Relaxed structures: P3121 AlPO4(0001) on P63/mmc MoTe2(0001)

4 cells of AlPO4(0001) on 7 of MoTe2(0001), with [11-20] along [5-4-10]; the film is strained by −4.1% and −4.1% in the plane and +1.8% along its normal. The learned potential PET-MAD placed the film on the substrate, for up to three pairs of terminations. DFT then relaxed up to 6 Å on each side of the interface, with the rest of the substrate held and the rest of the film rigid, and the same atoms of each slab alone.

The interface (24 Al, 28 Mo, 96 O, 24 P and 56 Te atoms), relaxed in r2SCAN+rVV10:
228
Lattice="-1.7729 9.2123 0 -7.0916 -6.1415 0 0 0 64" pbc="T T F"
Te -7.097 -2.047 7.616
Te -3.551 -2.047 7.616
Te -5.324 1.024 7.616
Te -1.778 1.024 7.616
Te -7.097 4.094 7.616
Te -3.551 4.094 7.616
Te -1.778 7.165 7.616
Mo -7.099 -4.094 9.406
Mo -5.326 -1.023 9.406
Mo -1.78 -1.023 9.406
Mo -7.099 2.048 9.406
Mo -3.553 2.048 9.406
Mo -5.326 5.119 9.406
Mo -1.78 5.119 9.406
Te -7.098 -2.047 11.2
Te -3.552 -2.047 11.2
Te -5.325 1.023 11.2
Te -1.779 1.023 11.2
Te -7.098 4.094 11.2
Te -3.552 4.094 11.2
Te -1.779 7.165 11.2
Te -7.092 -4.094 14.678
Te -5.319 -1.024 14.678
Te -1.773 -1.024 14.678
Te -7.092 2.047 14.678
Te -3.546 2.047 14.678
Te -5.319 5.118 14.678
Te -1.773 5.118 14.678
Mo -7.092 -2.047 16.473
Mo -3.546 -2.047 16.473
Mo -5.319 1.024 16.473
Mo -1.773 1.024 16.473
Mo -7.092 4.094 16.473
Mo -3.546 4.094 16.473
Mo -1.773 7.165 16.473
Te -7.092 -4.094 18.268
Te -5.319 -1.024 18.268
Te -1.773 -1.024 18.268
Te -7.092 2.047 18.268
Te -3.546 2.047 18.268
Te -5.319 5.118 18.268
Te -1.773 5.118 18.268
Te -7.092 -2.047 21.797
Te -3.546 -2.047 21.797
Te -5.319 1.024 21.797
Te -1.773 1.024 21.797
Te -7.092 4.094 21.797
Te -3.546 4.094 21.797
Te -1.773 7.165 21.797
Mo -7.092 -4.094 23.593
Mo -5.319 -1.024 23.593
Mo -1.773 -1.024 23.593
Mo -7.092 2.047 23.593
Mo -3.546 2.047 23.593
Mo -5.319 5.118 23.593
Mo -1.773 5.118 23.593
Te -7.092 -2.047 25.388
Te -3.546 -2.047 25.388
Te -5.319 1.024 25.388
Te -1.773 1.024 25.388
Te -7.092 4.094 25.388
Te -3.546 4.094 25.388
Te -1.773 7.165 25.388
Te -7.109 -4.143 28.884
Te -1.789 -1.054 28.928
Te -5.342 -1.034 28.874
Te -7.116 2.023 28.893
Te -3.547 2.022 28.935
Te -5.341 5.104 28.898
Te -1.81 5.096 28.877
Mo -7.123 -2.08 30.644
Mo -3.598 -2.066 30.698
Mo -5.364 0.999 30.687
Mo -1.754 0.988 30.725
Mo -7.104 4.07 30.69
Mo -3.571 4.096 30.702
Mo -1.775 7.115 30.701
Te -7.071 -4.089 32.48
Te -1.791 -1.095 32.484
Te -5.399 -1.038 32.458
Te -7.116 2.028 32.503
Te -3.557 2.015 32.46
Te -5.354 5.125 32.496
Te -1.767 5.062 32.479
O -4.36 -1.751 34.992
O -4.91 3.404 35.088
O -1.096 0.544 35.176
O -2.283 6.351 35.271
Al -3.575 2.244 35.379
Al -2.903 8.051 35.445
O -1.82 2.775 35.493
O -4.029 0.605 35.856
P -4.06 -0.924 36.17
P -1.04 1.67 36.235
O -8.497 1.956 36.529
P -4.987 3.992 36.537
O -2.531 -1.263 36.649
O -4.662 5.439 36.616
P -1.476 6.548 36.604
O -6.71 -4.231 36.731
O -7.223 -0.286 36.698
O -3.809 3.068 37.087
O -6.232 3.52 37.256
O -4.88 -1.235 37.451
O -1.825 1.312 37.516
O -2.343 6.114 37.783
Al -7.719 3.956 38.045
Al -4.006 6.688 38.035
Al -6.476 -0.929 38.179
Al -3.075 2.142 38.391
O -7.668 -2.006 38.918
O -4.244 1.05 38.945
O -8.539 2.747 38.982
O -5 5.712 39.04
O -1.895 -1.317 39.398
O -5.513 -4.29 39.453
O -6.417 0.185 39.541
O -2.806 3.296 39.605
P -0.751 -0.541 40.041
P -4.308 -3.602 40.08
P -5.239 0.982 40.097
P -1.598 4.096 40.075
O -4.82 -2.246 40.552
O -1.274 0.824 40.552
O -5.706 2.36 40.552
O -2.16 5.431 40.552
O -4.542 0.32 41.279
O -0.996 3.391 41.279
O -5.429 4.927 41.279
O -1.883 7.997 41.279
Al -4.443 -1.271 41.947
Al -0.897 1.8 41.947
Al -5.329 3.336 41.947
Al -1.783 6.406 41.947
O -6.423 -4.65 42.615
O -2.877 -1.579 42.615
O -7.309 -0.043 42.615
O -3.763 3.027 42.615
O -5.484 -1.537 43.322
O -1.938 1.534 43.322
O -6.37 3.069 43.322
O -2.824 6.14 43.322
P -6.769 -0.859 43.789
P -3.223 2.212 43.789
P -7.655 3.747 43.789
P -4.109 6.818 43.789
O -7.738 -1.946 44.242
O -4.192 1.125 44.242
O -8.624 2.66 44.242
O -5.079 5.731 44.242
O -5.663 -4.53 44.977
O -2.117 -1.459 44.977
O -6.549 0.076 44.977
O -3.004 3.147 44.977
Al -4.336 -3.643 45.639
Al -0.79 -0.572 45.639
Al -5.222 0.963 45.639
Al -1.676 4.034 45.639
O -4.853 -2.132 46.307
O -1.307 0.938 46.307
O -5.739 2.474 46.307
O -2.194 5.545 46.307
O -4.472 0.195 47.016
O -0.926 3.266 47.016
O -5.358 4.801 47.016
O -1.812 7.872 47.016
P -4.417 -1.258 47.48
P -0.871 1.813 47.48
P -5.303 3.349 47.48
P -1.758 6.419 47.48
O -6.536 -4.624 47.932
O -2.99 -1.553 47.932
O -7.422 -0.018 47.932
O -3.876 3.053 47.932
O -5.335 -1.538 48.668
O -1.789 1.533 48.668
O -6.221 3.068 48.668
O -2.675 6.139 48.668
Al -6.767 -0.829 49.33
Al -3.221 2.242 49.33
Al -7.653 3.778 49.33
Al -4.107 6.848 49.33
O -7.82 -2.028 49.995
O -4.275 1.043 49.995
O -8.707 2.578 49.995
O -5.161 5.649 49.995
O -5.59 -4.403 50.707
O -2.044 -1.332 50.707
O -6.476 0.204 50.707
O -2.93 3.274 50.707
P -4.341 -3.64 51.216
P -0.8 -0.607 51.157
P -5.232 0.929 51.157
P -1.682 4.037 51.216
O -1.245 0.775 51.604
O -5.677 2.31 51.604
O -4.756 -2.315 51.852
O -2.097 5.362 51.852
O -4.528 0.231 52.305
O -1.869 7.908 52.305
O -0.976 3.269 52.353
O -5.408 4.805 52.353
Al -0.848 1.68 53.001
Al -5.281 3.215 53.001
Al -4.428 -1.183 53.312
Al -1.768 6.494 53.312
O -6.347 -4.832 53.743
O -3.687 2.845 53.743
O -2.869 -1.82 53.852
O -7.301 -0.284 53.852
O -1.941 1.181 54.269
O -6.373 2.716 54.269
O -5.689 -2.064 54.487
O -3.03 5.613 54.487
O -4.283 0.382 54.757
P -3.346 1.529 54.765
P -7.779 3.064 54.765
O -1.623 8.059 54.757
Al -5.397 -3.772 55.01
Al -2.737 3.905 55.01
P -6.993 -1.189 55.059
O -0.998 3.823 55.069
O -5.431 5.358 55.069
P -4.334 6.488 55.059
O -3.24 2.472 55.99
O -7.672 4.007 55.99
O -6.706 -0.619 56.365
O -4.047 7.058 56.365

The strained slab of P3121 AlPO4(0001) alone (24 Al, 96 O and 24 P atoms), relaxed in r2SCAN+rVV10:
144
Lattice="-1.7729 9.2123 0 -7.0916 -6.1415 0 0 0 34.56" pbc="T T F"
O -4.318 -1.599 6.54
O -4.83 3.449 6.735
O -1.097 0.518 6.776
O -2.283 6.436 6.912
O -1.834 2.752 7.081
Al -3.57 2.302 7.191
Al -2.902 8.087 7.244
O -4.045 0.68 7.573
P -4.082 -0.874 7.785
P -1.043 1.658 7.828
P -4.996 4.05 8.167
O -2.56 -1.222 8.341
O -8.504 1.963 8.286
O -4.724 5.504 8.266
P -1.49 6.545 8.264
O -6.724 -4.253 8.35
O -7.246 -0.293 8.355
O -3.807 3.164 8.806
O -6.244 3.535 8.85
O -4.911 -1.237 9.052
O -1.848 1.339 9.116
O -2.384 6.079 9.412
Al -7.719 3.945 9.677
Al -4.032 6.698 9.689
Al -6.481 -0.935 9.824
Al -3.071 2.15 10.057
O -7.669 -2.01 10.58
O -4.229 1.045 10.61
O -8.513 2.761 10.672
O -4.97 5.702 10.721
O -1.875 -1.318 11.049
O -5.492 -4.287 11.079
O -6.402 0.175 11.192
O -2.796 3.274 11.291
P -4.297 -3.612 11.74
P -0.739 -0.546 11.708
P -1.591 4.087 11.743
P -5.229 0.972 11.759
O -4.815 -2.258 12.219
O -1.27 0.813 12.219
O -5.702 2.348 12.219
O -2.156 5.419 12.219
O -4.538 0.309 12.945
O -0.992 3.38 12.945
O -5.424 4.915 12.945
O -1.878 7.986 12.945
Al -4.438 -1.282 13.613
Al -0.892 1.789 13.613
Al -5.324 3.324 13.613
Al -1.779 6.395 13.613
O -6.418 -4.661 14.282
O -2.872 -1.59 14.282
O -7.304 -0.055 14.282
O -3.759 3.016 14.282
O -5.479 -1.548 14.988
O -1.933 1.523 14.988
O -6.366 3.058 14.988
O -2.82 6.129 14.988
P -6.764 -0.87 15.455
P -3.218 2.201 15.455
P -7.651 3.736 15.455
P -4.105 6.807 15.455
O -7.734 -1.957 15.908
O -4.188 1.114 15.908
O -8.62 2.649 15.908
O -5.074 5.72 15.908
O -5.658 -4.542 16.643
O -2.112 -1.471 16.643
O -6.545 0.065 16.643
O -2.999 3.135 16.643
Al -4.331 -3.654 17.306
Al -0.785 -0.583 17.306
Al -5.218 0.952 17.306
Al -1.672 4.023 17.306
O -4.849 -2.144 17.973
O -1.303 0.927 17.973
O -5.735 2.463 17.973
O -2.189 5.533 17.973
O -4.467 0.184 18.682
O -0.921 3.255 18.682
O -5.354 4.79 18.682
O -1.808 7.861 18.682
P -4.412 -1.269 19.147
P -0.867 1.802 19.147
P -5.299 3.337 19.147
P -1.753 6.408 19.147
O -6.531 -4.635 19.599
O -2.985 -1.565 19.599
O -7.418 -0.029 19.599
O -3.872 3.042 19.599
O -5.33 -1.549 20.335
O -1.784 1.522 20.335
O -6.217 3.057 20.335
O -2.671 6.128 20.335
Al -6.762 -0.84 20.996
Al -3.216 2.231 20.996
Al -7.649 3.766 20.996
Al -4.103 6.837 20.996
O -7.816 -2.039 21.661
O -4.27 1.031 21.661
O -8.702 2.567 21.661
O -5.157 5.638 21.661
O -5.585 -4.414 22.373
O -2.039 -1.343 22.373
O -6.471 0.192 22.373
O -2.926 3.263 22.373
P -0.795 -0.618 22.823
P -5.228 0.917 22.823
P -4.337 -3.652 22.883
P -1.677 4.025 22.883
O -1.24 0.764 23.271
O -5.673 2.299 23.271
O -4.751 -2.326 23.518
O -2.092 5.351 23.518
O -4.524 0.22 23.971
O -0.971 3.258 24.019
O -5.403 4.793 24.019
O -1.864 7.897 23.971
Al -0.844 1.668 24.668
Al -5.276 3.204 24.668
Al -4.423 -1.195 24.978
Al -1.764 6.482 24.978
O -6.342 -4.843 25.41
O -3.683 2.834 25.41
O -2.864 -1.831 25.518
O -7.297 -0.296 25.518
O -1.937 1.169 25.935
O -6.369 2.705 25.935
O -5.684 -2.075 26.154
O -3.025 5.602 26.154
O -4.278 0.37 26.423
P -3.342 1.518 26.431
P -7.774 3.053 26.431
O -1.619 8.047 26.423
Al -5.392 -3.784 26.676
P -6.989 -1.2 26.725
O -0.994 3.812 26.735
Al -2.733 3.893 26.676
O -5.426 5.347 26.735
P -4.329 6.477 26.725
O -3.235 2.46 27.657
O -7.668 3.996 27.657
O -6.702 -0.63 28.031
O -4.043 7.047 28.031
